Relaxed structures: SnCuPF

In SnCuPF, every Sn atom was replaced by Ge or Pb. Each began in the structure of SnCuPF, and the atoms and the lattice relaxed within its symmetry.

SnCuPF (P4/mmm), relaxed in r2SCAN (VASP):
{"group": "P4/mmm", "cell": {"a": 3.911, "c": 4.491}, "sites": [["Cu", "1d", 0.5, 0.5, 0.5], ["F", "1b", 0, 0, 0.5], ["P", "1c", 0.5, 0.5, 0], ["Sn", "1a", 0, 0, 0]]}

SnCuPF (P4/mmm), relaxed in PBE+D3(BJ) (CP2K):
{"group": "P4/mmm", "cell": {"a": 3.922, "c": 4.515}, "sites": [["Cu", "1d", 0.5, 0.5, 0.5], ["F", "1b", 0, 0, 0.5], ["P", "1c", 0.5, 0.5, 0], ["Sn", "1a", 0, 0, 0]]}

GeCuPF (P4/mmm), unstable to distortion according to a learned potential, relaxed in r2SCAN (VASP):
{"group": "P4/mmm", "cell": {"a": 3.629, "c": 4.441}, "sites": [["Cu", "1d", 0.5, 0.5, 0.5], ["F", "1b", 0, 0, 0.5], ["Ge", "1a", 0, 0, 0], ["P", "1c", 0.5, 0.5, 0]]}

GeCuPF (P4/mmm), unstable to distortion according to a learned potential, relaxed in PBEsol (Quantum ESPRESSO):
{"group": "P4/mmm", "cell": {"a": 3.619, "c": 4.419}, "sites": [["Cu", "1d", 0.5, 0.5, 0.5], ["F", "1b", 0, 0, 0.5], ["Ge", "1a", 0, 0, 0], ["P", "1c", 0.5, 0.5, 0]]}

GeCuPF (P4/mmm), unstable to distortion according to a learned potential, relaxed in PBE (GPAW):
{"group": "P4/mmm", "cell": {"a": 3.692, "c": 4.477}, "sites": [["Cu", "1d", 0.5, 0.5, 0.5], ["F", "1b", 0, 0, 0.5], ["Ge", "1a", 0, 0, 0], ["P", "1c", 0.5, 0.5, 0]]}

GeCuPF (P4/mmm), unstable to distortion according to a learned potential, relaxed in PBE+D3(BJ) (CP2K):
{"group": "P4/mmm", "cell": {"a": 3.633, "c": 4.449}, "sites": [["Cu", "1d", 0.5, 0.5, 0.5], ["F", "1b", 0, 0, 0.5], ["Ge", "1a", 0, 0, 0], ["P", "1c", 0.5, 0.5, 0]]}

PbCuPF (P4/mmm), unstable to distortion according to a learned potential, relaxed in r2SCAN (VASP):
{"group": "P4/mmm", "cell": {"a": 4.056, "c": 4.584}, "sites": [["Cu", "1d", 0.5, 0.5, 0.5], ["F", "1b", 0, 0, 0.5], ["P", "1c", 0.5, 0.5, 0], ["Pb", "1a", 0, 0, 0]]}

PbCuPF (P4/mmm), unstable to distortion according to a learned potential, relaxed in PBEsol (Quantum ESPRESSO):
{"group": "P4/mmm", "cell": {"a": 4.026, "c": 4.553}, "sites": [["Cu", "1d", 0.5, 0.5, 0.5], ["F", "1b", 0, 0, 0.5], ["P", "1c", 0.5, 0.5, 0], ["Pb", "1a", 0, 0, 0]]}

PbCuPF (P4/mmm), unstable to distortion according to a learned potential, relaxed in PBE+D3(BJ) (CP2K):
{"group": "P4/mmm", "cell": {"a": 4.061, "c": 4.586}, "sites": [["Cu", "1d", 0.5, 0.5, 0.5], ["F", "1b", 0, 0, 0.5], ["P", "1c", 0.5, 0.5, 0], ["Pb", "1a", 0, 0, 0]]}

PbCuPF (P4/mmm), held on the lattice of SnCuPF, relaxed in r2SCAN (VASP):
{"group": "P4/mmm", "cell": {"a": 3.911, "c": 4.491}, "sites": [["Cu", "1d", 0.5, 0.5, 0.5], ["F", "1b", 0, 0, 0.5], ["P", "1c", 0.5, 0.5, 0], ["Pb", "1a", 0, 0, 0]]}

PbCuPF (P4/mmm), held on the lattice of SnCuPF, relaxed in PBEsol (Quantum ESPRESSO):
{"group": "P4/mmm", "cell": {"a": 3.892, "c": 4.468}, "sites": [["Cu", "1d", 0.5, 0.5, 0.5], ["F", "1b", 0, 0, 0.5], ["P", "1c", 0.5, 0.5, 0], ["Pb", "1a", 0, 0, 0]]}

PbCuPF (P4/mmm), held on the lattice of SnCuPF, relaxed in PBE (GPAW):
{"group": "P4/mmm", "cell": {"a": 3.965, "c": 4.531}, "sites": [["Cu", "1d", 0.5, 0.5, 0.5], ["F", "1b", 0, 0, 0.5], ["P", "1c", 0.5, 0.5, 0], ["Pb", "1a", 0, 0, 0]]}

PbCuPF (P4/mmm), held on the lattice of SnCuPF, relaxed in PBE+D3(BJ) (CP2K):
{"group": "P4/mmm", "cell": {"a": 3.922, "c": 4.515}, "sites": [["Cu", "1d", 0.5, 0.5, 0.5], ["F", "1b", 0, 0, 0.5], ["P", "1c", 0.5, 0.5, 0], ["Pb", "1a", 0, 0, 0]]}
